Relaxed structures: I4/mcm Hf2Ge(112) on P21/c MoO2(10-1)

1 cell of Hf2Ge(112) on 2 of MoO2(10-1), with [11-1] along [101]; the film is strained by +4.6% and +4.2% in the plane and −2.1% along its normal. The learned potential PET-MAD placed the film on the substrate, for up to three pairs of terminations. DFT then relaxed up to 6 Å on each side of the interface, with the rest of the substrate held and the rest of the film rigid, and the same atoms of each slab alone.

The interface (12 Ge, 24 Hf, 20 Mo and 40 O atoms), relaxed in r2SCAN+rVV10:
96
Lattice="0 5.5687 0 -9.7303 0 0 0 0 38.4" pbc="T T F"
O -7.228 3.88 6.767
O -2.363 3.88 6.767
O -6.726 1.195 7.065
O -1.861 1.195 7.065
Mo -7.285 5.237 8.086
Mo -2.42 5.237 8.086
Mo -7.229 2.646 8.232
Mo -2.364 2.646 8.232
O -8.385 1.166 8.958
O -3.52 1.166 8.958
O -8.429 3.983 9.121
O -3.564 3.983 9.121
O -5.944 5.324 9.383
O -1.079 5.324 9.383
O -5.864 2.633 9.508
O -0.999 2.633 9.508
Mo -9.72 1.041 10.492
Mo -4.855 1.041 10.492
Mo -4.906 4.136 10.614
Mo -0.041 4.136 10.614
O -8.761 2.561 11.472
O -3.896 2.561 11.472
O -8.648 5.424 11.632
O -3.783 5.424 11.632
O -6.242 1.197 11.811
O -1.377 1.197 11.811
O -6.33 4.048 11.969
O -1.464 4.048 11.969
Mo -7.336 2.472 12.872
Mo -2.471 2.472 12.872
Mo -7.26 0.005 13.035
Mo -2.395 0.005 13.035
O -8.309 3.99 13.908
O -3.412 3.99 13.88
O -8.416 1.284 14.048
O -3.548 1.282 14.013
O -5.954 2.63 14.292
O -1.121 2.661 14.282
O -5.857 5.475 14.421
O -1 5.497 14.451
Mo -9.682 3.927 15.288
Mo -4.779 3.909 15.296
Mo -4.873 1.431 15.432
Mo -0.04 1.486 15.43
O -3.838 5.451 16.221
O -3.662 2.626 16.431
O -8.544 2.698 16.364
O -8.734 5.467 16.418
O -6.08 4.076 16.754
O -1.314 4.207 16.909
O -6.142 1.336 16.981
O -1.33 1.366 17.043
Mo -7.261 2.898 17.779
Mo -7.135 5.32 17.857
Mo -2.491 2.993 17.958
Mo -2.794 5.462 17.962
Hf -0.213 5.485 18.256
O -4.167 4.157 18.532
O -8.422 1.315 18.601
O -8.643 4.023 18.641
O -3.634 1.353 19.218
Hf -4.696 2.957 19.98
Ge -1.915 4.3 20.322
Hf -1.661 1.593 20.438
Hf -7.761 1.657 20.496
Ge -6.9 4.469 20.464
Hf -4.482 0.308 21.216
Hf -9.366 4.378 21.991
Ge -6.919 0.216 22.739
Ge -2.128 0.195 22.728
Hf -3.05 3.011 22.724
Hf -6.029 3.009 22.768
Hf -9.419 1.693 23.329
Hf -4.53 0.135 24.318
Ge -6.989 1.569 24.97
Ge -2.097 1.573 24.968
Hf -7.917 4.357 24.966
Hf -1.171 4.362 24.973
Hf -4.543 3.02 25.645
Hf -9.411 1.465 26.536
Hf -6.042 0.118 27.19
Hf -3.048 0.12 27.188
Ge -6.961 2.906 27.2
Ge -2.127 2.906 27.202
Hf -9.41 4.374 27.907
Hf -4.545 2.797 28.799
Hf -7.898 1.478 29.436
Hf -1.191 1.477 29.439
Ge -6.977 4.293 29.466
Ge -2.114 4.293 29.467
Hf -4.547 0.13 30.256
Hf -9.411 4.443 30.95
Hf -6.043 2.713 31.526
Hf -3.05 2.713 31.527
Ge -6.952 5.508 31.721
Ge -2.138 5.511 31.721

The strained slab of I4/mcm Hf2Ge(112) alone (12 Ge and 24 Hf atoms), relaxed in r2SCAN+rVV10:
36
Lattice="0 5.5687 0 -9.7303 0 0 0 0 25.6" pbc="T T F"
Hf -9.246 4.338 6.503
Hf -4.381 2.817 7.385
Ge -6.782 4.173 7.554
Ge -1.98 4.173 7.555
Hf -7.769 1.46 7.896
Hf -0.992 1.461 7.896
Hf -4.381 0.087 8.599
Hf -9.246 4.088 9.353
Hf -5.882 2.766 10.019
Hf -2.88 2.767 10.019
Ge -6.817 5.54 10.046
Ge -1.945 5.54 10.047
Hf -9.246 1.45 10.752
Hf -4.381 5.506 11.661
Ge -6.827 1.352 12.314
Ge -1.935 1.356 12.311
Hf -7.755 4.14 12.31
Hf -1.009 4.146 12.317
Hf -4.381 2.803 12.989
Hf -9.249 1.248 13.88
Ge -6.799 2.689 14.544
Ge -1.965 2.689 14.546
Hf -5.879 5.47 14.534
Hf -2.886 5.472 14.532
Hf -9.248 4.157 15.25
Hf -4.382 2.58 16.143
Hf -7.735 1.261 16.779
Hf -1.028 1.26 16.783
Ge -6.815 4.076 16.81
Ge -1.952 4.077 16.811
Hf -4.385 5.482 17.6
Hf -9.248 4.226 18.294
Hf -5.881 2.497 18.869
Hf -2.888 2.497 18.87
Ge -6.79 5.291 19.064
Ge -1.975 5.294 19.065

The interface (12 Ge, 24 Hf, 20 Mo and 40 O atoms), relaxed in r2SCAN+rVV10:
96
Lattice="0 5.5687 0 -9.7303 0 0 0 0 38.4" pbc="T T F"
O -7.228 3.88 6.715
O -2.363 3.88 6.715
O -6.726 1.195 7.014
O -1.861 1.195 7.014
Mo -7.285 5.237 8.034
Mo -2.42 5.237 8.034
Mo -7.229 2.646 8.18
Mo -2.364 2.646 8.18
O -8.385 1.166 8.906
O -3.52 1.166 8.906
O -8.429 3.983 9.07
O -3.564 3.983 9.07
O -5.944 5.324 9.331
O -1.079 5.324 9.331
O -5.864 2.633 9.456
O -0.999 2.633 9.456
Mo -9.72 1.041 10.441
Mo -4.855 1.041 10.441
Mo -4.906 4.136 10.562
Mo -0.041 4.136 10.562
O -8.761 2.561 11.42
O -3.896 2.561 11.42
O -8.648 5.424 11.58
O -3.783 5.424 11.58
O -6.242 1.197 11.759
O -1.377 1.197 11.759
O -6.33 4.048 11.917
O -1.464 4.048 11.917
Mo -7.336 2.472 12.82
Mo -2.471 2.472 12.82
Mo -7.26 0.005 12.983
Mo -2.395 0.005 12.983
O -8.303 3.993 13.805
O -8.441 1.283 13.934
O -3.449 3.998 13.873
O -3.545 1.282 13.991
O -1.121 2.624 14.238
O -5.987 2.663 14.248
O -5.873 5.484 14.417
O -1.017 5.49 14.395
Mo -9.67 3.889 15.229
Mo -4.818 3.914 15.284
Mo -0.001 1.441 15.361
Mo -4.873 1.477 15.36
O -8.704 5.462 16.151
O -8.478 2.657 16.264
O -3.681 2.68 16.383
O -3.913 5.512 16.405
O -1.212 4.087 16.693
O -6.108 4.127 16.94
O -6.161 1.272 16.961
O -1.184 1.352 17.095
Mo -2.337 2.92 17.807
Mo -7.665 5.136 17.761
Mo -2.256 5.327 17.843
Mo -7.342 2.771 17.907
Hf -5.006 0.13 18.289
O -8.858 3.89 18.52
O -8.634 1.197 18.687
O -3.797 4.075 18.677
O -3.416 1.372 18.859
Hf -0.685 1.326 19.608
Ge -1.338 4.121 19.994
Ge -6.475 3.984 20.084
Hf -7.263 1.113 20.241
Hf -3.981 2.767 20.383
Hf -8.797 3.969 21.595
Ge -1.55 2.481 22.15
Ge -6.264 2.577 22.294
Hf -5.396 5.312 22.299
Hf -2.377 5.277 22.312
Hf -8.81 1.099 22.897
Hf -3.893 2.654 23.789
Ge -6.354 1.196 24.479
Ge -1.462 1.192 24.477
Hf -7.282 3.977 24.475
Hf -0.536 3.971 24.482
Hf -3.908 5.314 25.154
Hf -8.776 1.3 26.045
Hf -5.401 2.622 26.724
Hf -2.417 2.628 26.717
Ge -6.327 5.412 26.718
Ge -1.489 5.416 26.721
Hf -8.776 3.974 27.354
Hf -3.909 5.505 28.378
Hf -7.283 1.235 28.956
Hf -0.535 1.238 28.955
Ge -6.347 4.005 28.969
Ge -1.471 4.006 28.968
Hf -3.91 2.611 29.84
Hf -8.773 4.285 30.42
Hf -5.559 0.003 31.098
Hf -2.26 0.006 31.098
Ge -6.37 2.746 31.313
Ge -1.444 2.744 31.311
Hf -8.773 1.443 31.638

The strained slab of I4/mcm Hf2Ge(112) alone (12 Ge and 24 Hf atoms), relaxed in r2SCAN+rVV10:
36
Lattice="0 5.5687 0 -9.7303 0 0 0 0 25.6" pbc="T T F"
Hf -3.861 5.118 6.795
Ge -6.281 3.774 6.983
Ge -1.439 3.773 6.982
Hf -7.083 0.979 7.301
Hf -0.636 0.979 7.302
Hf -3.86 2.277 7.949
Hf -8.725 3.84 8.579
Ge -6.28 2.493 9.441
Ge -1.44 2.493 9.442
Hf -5.356 5.264 9.428
Hf -2.365 5.263 9.427
Hf -8.725 0.973 10.019
Hf -3.861 2.515 11.038
Ge -6.306 1.085 11.679
Ge -1.414 1.081 11.677
Hf -7.234 3.866 11.675
Hf -0.488 3.86 11.682
Hf -3.861 5.203 12.354
Hf -8.728 1.189 13.245
Hf -5.354 2.511 13.924
Hf -2.369 2.517 13.917
Ge -6.28 5.301 13.918
Ge -1.441 5.305 13.921
Hf -8.728 3.863 14.554
Hf -3.861 5.394 15.578
Hf -7.235 1.124 16.156
Hf -0.487 1.127 16.155
Ge -6.299 3.894 16.169
Ge -1.423 3.895 16.168
Hf -3.862 2.5 17.04
Hf -8.726 4.174 17.62
Hf -5.511 5.461 18.298
Hf -2.212 5.464 18.298
Ge -6.322 2.635 18.513
Ge -1.396 2.633 18.511
Hf -8.725 1.332 18.838

The interface (12 Ge, 24 Hf, 20 Mo and 40 O atoms), relaxed in r2SCAN+rVV10:
96
Lattice="0 5.5687 0 -9.7303 0 0 0 0 40.32" pbc="T T F"
O -7.228 3.88 7.342
O -2.363 3.88 7.342
O -6.726 1.195 7.641
O -1.861 1.195 7.641
Mo -7.285 5.237 8.661
Mo -2.42 5.237 8.661
Mo -7.229 2.646 8.807
Mo -2.364 2.646 8.807
O -8.385 1.166 9.534
O -3.52 1.166 9.534
O -8.429 3.983 9.697
O -3.564 3.983 9.697
O -5.944 5.324 9.958
O -1.079 5.324 9.958
O -5.864 2.633 10.083
O -0.999 2.633 10.083
Mo -9.72 1.041 11.068
Mo -4.855 1.041 11.068
Mo -4.906 4.136 11.189
Mo -0.041 4.136 11.189
O -8.761 2.561 12.048
O -3.896 2.561 12.048
O -8.648 5.424 12.207
O -3.783 5.424 12.207
O -6.242 1.197 12.386
O -1.377 1.197 12.386
O -6.33 4.048 12.544
O -1.464 4.048 12.544
Mo -7.336 2.472 13.447
Mo -2.471 2.472 13.447
Mo -7.26 0.005 13.611
Mo -2.395 0.005 13.611
O -8.271 3.995 14.493
O -3.413 3.997 14.484
O -8.396 1.278 14.619
O -3.525 1.296 14.641
O -5.96 2.628 14.841
O -1.077 2.623 14.815
O -5.847 5.513 14.991
O -0.967 5.471 14.977
Mo -9.689 3.895 15.866
Mo -4.827 3.92 15.862
Mo -0.032 1.425 16.003
Mo -4.886 1.458 16.028
O -8.754 5.465 16.922
O -3.918 5.473 16.909
O -8.612 2.635 17.013
O -3.792 2.758 17.075
O -1.336 4.042 17.229
O -6.247 4.11 17.235
O -1.426 1.357 17.451
O -6.148 1.307 17.673
Mo -2.468 5.327 18.214
Mo -7.389 5.278 18.336
Mo -7.26 2.899 18.398
Mo -2.397 2.906 18.471
O -3.635 1.34 19.238
O -8.706 4.008 19.343
O -7.852 1.269 19.618
O -3.306 4.379 19.814
Hf -5.533 1.254 20.006
Ge -0.751 4.179 20.238
Ge -6.046 4.035 20.424
Hf -2.288 0.891 20.704
Hf -8.436 2.622 21.073
Hf -3.644 3.894 21.872
Ge -6.056 2.386 22.608
Ge -1.121 2.454 22.659
Hf -6.969 5.156 22.781
Hf -0.273 5.18 22.788
Hf -3.639 0.973 23.368
Hf -8.468 2.523 24.256
Ge -6.033 1.09 24.925
Ge -1.204 1.121 24.924
Hf -5.109 3.881 24.872
Hf -2.124 3.873 24.924
Hf -8.472 5.199 25.611
Hf -3.609 1.185 26.502
Hf -6.98 2.514 27.174
Hf -0.234 2.508 27.181
Ge -6.052 5.301 27.178
Ge -1.161 5.297 27.175
Hf -3.609 3.861 27.822
Hf -8.473 5.374 28.739
Hf -5.099 1.142 29.439
Hf -2.116 1.138 29.439
Ge -6.032 3.919 29.43
Ge -1.183 3.916 29.429
Hf -8.474 2.458 30.119
Hf -3.607 4.104 30.897
Hf -6.982 5.448 31.575
Hf -0.237 5.446 31.579
Ge -6.011 2.618 31.849
Ge -1.203 2.613 31.849
Hf -3.608 1.262 32.127
Hf -8.474 2.659 32.953

The strained slab of I4/mcm Hf2Ge(112) alone (12 Ge and 24 Hf atoms), relaxed in r2SCAN+rVV10:
36
Lattice="0 5.5687 0 -9.7303 0 0 0 0 25.6" pbc="T T F"
Ge -6.059 3.478 6.491
Ge -1.222 3.478 6.491
Hf -5.116 0.718 6.731
Hf -2.165 0.718 6.731
Hf -8.506 2.37 7.297
Hf -3.641 3.675 8.047
Ge -6.074 2.31 8.786
Ge -1.208 2.31 8.786
Hf -7.006 5.053 8.792
Hf -0.275 5.052 8.793
Hf -3.641 0.815 9.448
Hf -8.506 2.371 10.328
Hf -5.131 3.694 11.046
Hf -2.151 3.694 11.046
Ge -6.064 0.909 11.051
Ge -1.218 0.909 11.053
Hf -8.505 5.045 11.723
Hf -3.642 1.031 12.614
Hf -7.013 2.36 13.285
Hf -0.268 2.354 13.293
Ge -6.086 5.147 13.29
Ge -1.194 5.143 13.287
Hf -3.642 3.707 13.934
Hf -8.507 5.22 14.85
Ge -6.065 3.764 15.541
Ge -1.216 3.762 15.541
Hf -5.132 0.988 15.55
Hf -2.15 0.984 15.55
Hf -8.507 2.304 16.23
Hf -3.64 3.95 17.009
Hf -7.015 5.294 17.687
Hf -0.27 5.292 17.691
Ge -6.044 2.464 17.96
Ge -1.236 2.459 17.961
Hf -3.641 1.108 18.239
Hf -8.508 2.506 19.064
